Relaxed structures from a DFT study of the aqueous equilibrium [Zr(OH)4(H2O)2] + HNO2 ⇌ [Zr(NO2)(OH)3(H2O)2] + H2O; ligand, in any protonation state: nitrite

They can include metastable forms and fragments. Learned potentials proposed many of the starting structures.

A dissolved species (7 H, 1 N, 7 O and 1 Zr atoms, singlet), relaxed in B3LYP-D4 in a continuum of water:
16
pbc="F F F"
Zr -0.396 -0.72 0.354
O 2.93 0.03 -2.219
N 1.825 0.166 -1.73
O 1.542 -0.648 -0.771
O 0.709 1.061 1.411
O 0.326 -1.908 1.776
O -0.762 0.931 -1.245
O -1.144 -2.1 -0.865
O -2.03 0.04 1.198
H 0.181 1.836 1.663
H 1.53 1.407 1.025
H 0.792 -1.715 2.601
H 0.061 1.104 -1.752
H -1.093 1.794 -0.948
H -1.901 -2.086 -1.467
H -2.57 0.808 0.969

A dissolved species (5 H, 1 N, 6 O and 1 Zr atoms, singlet), relaxed in B3LYP-D4 in a continuum of water:
13
pbc="F F F"
Zr -0.523 0.094 -0.265
O 0.246 -2.157 0.262
N 1.106 -2.228 -0.643
O 1.167 -1.17 -1.327
O -1.952 -0.798 -1.29
O -0.255 1.735 -1.326
O -1.423 0.488 1.452
O 1.406 0.45 0.969
H -2.451 -1.621 -1.197
H 0.15 2.581 -1.086
H -1.078 0.921 2.247
H 1.358 1.098 1.691
H 2.248 0.607 0.512

A dissolved species (9 H, 1 N, 8 O and 1 Zr atoms, singlet), relaxed in B3LYP-D4 in a continuum of water:
19
pbc="F F F"
Zr -0.273 0.052 0.109
O -0.306 -1.533 -2.857
N 0.879 -1.479 -2.55
O 1.147 -0.911 -1.43
O 1.567 -1.071 1.285
O -0.932 1.262 -1.367
O -0.264 1.042 1.87
O 1.663 1.451 -0.163
O -1.057 -1.798 0.306
O -2.641 0.31 0.551
H 1.486 2.389 0.018
H 0.532 1.287 2.364
H 2.16 -0.451 1.74
H -2.902 1.231 0.716
H -0.525 -2.607 0.275
H -1.782 1.155 -1.819
H -2.939 -0.187 1.331
H 2.05 1.425 -1.054
H 2.137 -1.567 0.675

A dissolved species (7 H, 1 N, 7 O and 1 Zr atoms, singlet), relaxed in B3LYP-D4 in a continuum of water:
16
pbc="F F F"
Zr -0.208 -0.347 0.762
O -0.819 -1.231 -1.266
N -1.069 -0.898 -2.467
O -1.045 0.311 -2.716
O 1.748 -0.043 -0.483
O -2.077 -0.456 1.431
O 0.485 -2.154 1.21
O 0.61 0.766 2.2
O -0.685 1.567 -0.39
H -0.804 1.325 -1.347
H 1.97 0.849 -0.796
H 2.565 -0.409 -0.107
H -2.782 0.206 1.409
H 0.669 -2.942 0.682
H 1.496 1.152 2.228
H -0.054 2.303 -0.347

A dissolved species with 12 outer waters (31 H, 1 N, 19 O and 1 Zr atoms, singlet), relaxed in B3LYP-D4 in a continuum of water:
52
pbc="F F F"
Zr -0.719 0.325 0.121
O -1.259 0.028 -2.093
N -2.416 0.331 -2.553
O -2.679 -0.175 -3.639
O 1.331 0.065 -0.883
O -2.621 0.548 0.565
O -0.599 -1.728 0.238
O 0.099 0.894 1.853
O -0.404 2.427 -0.613
H -0.313 2.568 -1.596
H 1.785 0.817 -1.338
H 2.017 -0.373 -0.314
H -3.442 0.086 0.271
H -0.357 -2.177 -0.601
H 1.038 1.17 1.929
H 0.395 2.856 -0.208
O -0.194 -2.589 -2.436
H 0.739 -2.562 -2.698
H -0.517 -1.675 -2.579
O 2.87 1.461 2.075
H 2.852 1.274 3.045
H 3.07 0.596 1.651
O -4.777 -0.996 -0.188
H -4.968 -0.995 -1.152
H -4.224 -1.795 -0.02
O 2.555 2.215 -2.031
H 2.519 2.768 -1.213
H 3.486 2.169 -2.294
O 0.146 2.803 -3.218
H 1.088 2.597 -3.017
H -0.173 2.047 -3.735
O -5.368 -0.945 -2.959
H -6.061 -0.298 -3.162
H -4.56 -0.586 -3.376
O 1.21 -2.609 2.008
H 1.253 -3.577 2
H 0.496 -2.356 1.356
O 2.56 0.738 4.712
H 3.276 0.185 5.059
H 1.812 0.113 4.531
O -3.007 -2.999 0.54
H -2.131 -2.54 0.454
H -2.937 -3.775 -0.036
O 1.958 3.376 0.358
H 2.115 4.281 0.667
H 2.314 2.773 1.057
O 0.4 -0.798 3.987
H 0.151 -0.165 3.269
H 0.712 -1.574 3.474
O 3.083 -1.028 0.855
H 2.516 -1.701 1.314
H 3.88 -1.492 0.562

A dissolved species with 12 outer waters (31 H, 1 N, 19 O and 1 Zr atoms, singlet), relaxed in B3LYP-D4 in a continuum of water:
52
pbc="F F F"
Zr -0.85 -0.383 -0.455
O -0.961 -1.226 -2.606
N -1.234 -0.846 -3.796
O -1.55 0.333 -3.932
O 1.145 0.276 -1.356
O -2.781 -0.858 -0.208
O 0.046 -2.075 0.177
O -0.531 0.785 1.125
O -1.54 1.546 -1.5
H -1.554 1.364 -2.469
H 1.622 1.023 -0.893
H 1.776 -0.477 -1.434
H -3.482 -0.184 -0.338
H -0.316 -2.983 0.01
H 0.359 0.942 1.511
H -0.962 2.352 -1.333
O 1.973 1.02 2.391
H 1.538 1.286 3.236
H 1.994 0.032 2.39
O 0.041 3.603 -0.994
H 0.845 3.209 -0.572
H -0.34 4.192 -0.326
O 1.857 -1.728 2.208
H 1.511 -2.124 3.022
H 1.162 -1.897 1.523
O 4.724 3.236 -0.653
H 5.415 2.557 -0.601
H 5.03 3.939 -0.058
O 2.225 2.294 -0.014
H 2.222 1.933 0.904
H 3.138 2.617 -0.204
O -3.437 -3.371 -1.006
H -3.26 -2.444 -0.695
H -4.137 -3.705 -0.426
O 0.528 1.699 4.646
H -0.381 1.624 4.262
H 0.616 2.626 4.911
O 0.439 -3.673 -2.886
H 1.276 -3.377 -2.475
H -0.109 -2.86 -2.854
O -0.951 -4.518 -0.581
H -1.867 -4.191 -0.747
H -0.481 -4.389 -1.436
O -4.27 1.476 -0.789
H -4.457 1.994 0.009
H -3.349 1.711 -1.032
O -1.895 1.295 3.387
H -2.42 2.1 3.264
H -1.487 1.113 2.498
O 2.346 -2.2 -1.317
H 3.16 -2.396 -0.83
H 1.613 -2.274 -0.658

A dissolved species with 12 outer waters (29 H, 1 N, 18 O and 1 Zr atoms, singlet), relaxed in B3LYP-D4 in a continuum of water:
49
pbc="F F F"
Zr -0.615 0.124 -0.662
O -1.109 -2.053 0.395
N -0.644 -2.758 -0.52
O -0.186 -2.054 -1.468
O -2.427 -0.003 -1.411
O 0.307 1.315 -1.938
O -1.067 1.113 1.042
O 1.305 -0.465 0.392
H -3.253 -0.359 -1.005
H 1.035 1.924 -1.643
H -0.412 1.079 1.776
H 1.369 -0.124 1.321
H 2.165 -0.267 -0.076
O 2.427 2.795 -1.043
H 2.974 2.004 -0.863
H 2.162 3.143 -0.157
O -3.381 0.281 2.162
H -3.77 0.967 2.723
H -2.556 0.673 1.767
O 1.536 3.83 1.359
H 0.562 3.888 1.192
H 1.623 3.164 2.059
O 2.178 -1.965 -5.089
H 1.676 -1.732 -5.885
H 1.609 -2.615 -4.606
O -0.125 -1.233 4.522
H 0.434 -2.002 4.71
H -0.889 -1.59 3.997
O 0.697 -3.69 -3.574
H 0.365 -3.119 -2.847
H -0.101 -4.03 -4.008
O 0.975 0.567 2.852
H 1.596 1.142 3.323
H 0.634 -0.091 3.517
O 2.456 0.219 -3.435
H 1.578 0.482 -3.084
H 2.308 -0.567 -4.013
O -1.143 3.824 0.744
H -1.733 4.194 1.418
H -1.226 2.841 0.837
O 3.502 0.162 -0.973
H 4.334 -0.321 -0.858
H 3.239 0.063 -1.929
O -4.652 -0.833 -0.005
H -4.286 -0.453 0.83
H -4.674 -1.79 0.145
O -2.235 -2.092 3.021
H -2.716 -1.254 2.827
H -1.847 -2.331 2.158

A dissolved species with 12 outer waters (29 H, 1 N, 18 O and 1 Zr atoms, singlet), relaxed in B3LYP-D4 in a continuum of water:
49
pbc="F F F"
Zr 0.166 -0.446 -0.295
O 1.356 -2.408 0.65
N 2.369 -2.295 -0.061
O 2.288 -1.306 -0.854
O -0.668 -1.776 -1.497
O 0.012 1.253 -1.305
O -1.18 -0.408 1.181
O 1.588 0.473 1.224
H -0.978 -2.682 -1.234
H 0.078 2.113 -0.826
H -1.114 0.307 1.846
H 1.042 0.976 1.888
H 2.214 1.148 0.842
O 0.449 3.454 0.337
H 1.423 3.292 0.304
H 0.324 4.385 0.1
O -4.277 -3.316 -1.448
H -4.557 -3.11 -0.526
H -3.96 -2.458 -1.814
O 4.614 -0.561 -2.211
H 3.809 -0.912 -1.772
H 4.639 -0.999 -3.075
O 1.334 1.66 -3.637
H 0.932 2.423 -4.079
H 0.788 1.514 -2.821
O 3.745 2.07 -2.351
H 2.902 1.987 -2.859
H 4.118 1.157 -2.353
O -2.134 -2.831 1.874
H -1.765 -1.924 1.703
H -1.8 -3.099 2.743
O -4.813 -2.869 1.253
H -5.195 -2.006 1.471
H -3.876 -2.821 1.563
O -0.215 1.907 2.587
H -0.109 2.624 1.924
H -0.032 2.304 3.47
O -3.128 -0.964 -2.463
H -2.218 -1.172 -2.137
H -3.401 -0.19 -1.949
O -1.738 -4.116 -0.591
H -1.805 -3.791 0.334
H -2.641 -3.955 -0.954
O 3.017 2.489 0.185
H 3.781 2.835 0.668
H 3.318 2.352 -0.761
O 0.315 2.872 5.118
H 1.223 3.201 5.211
H -0.241 3.617 5.395
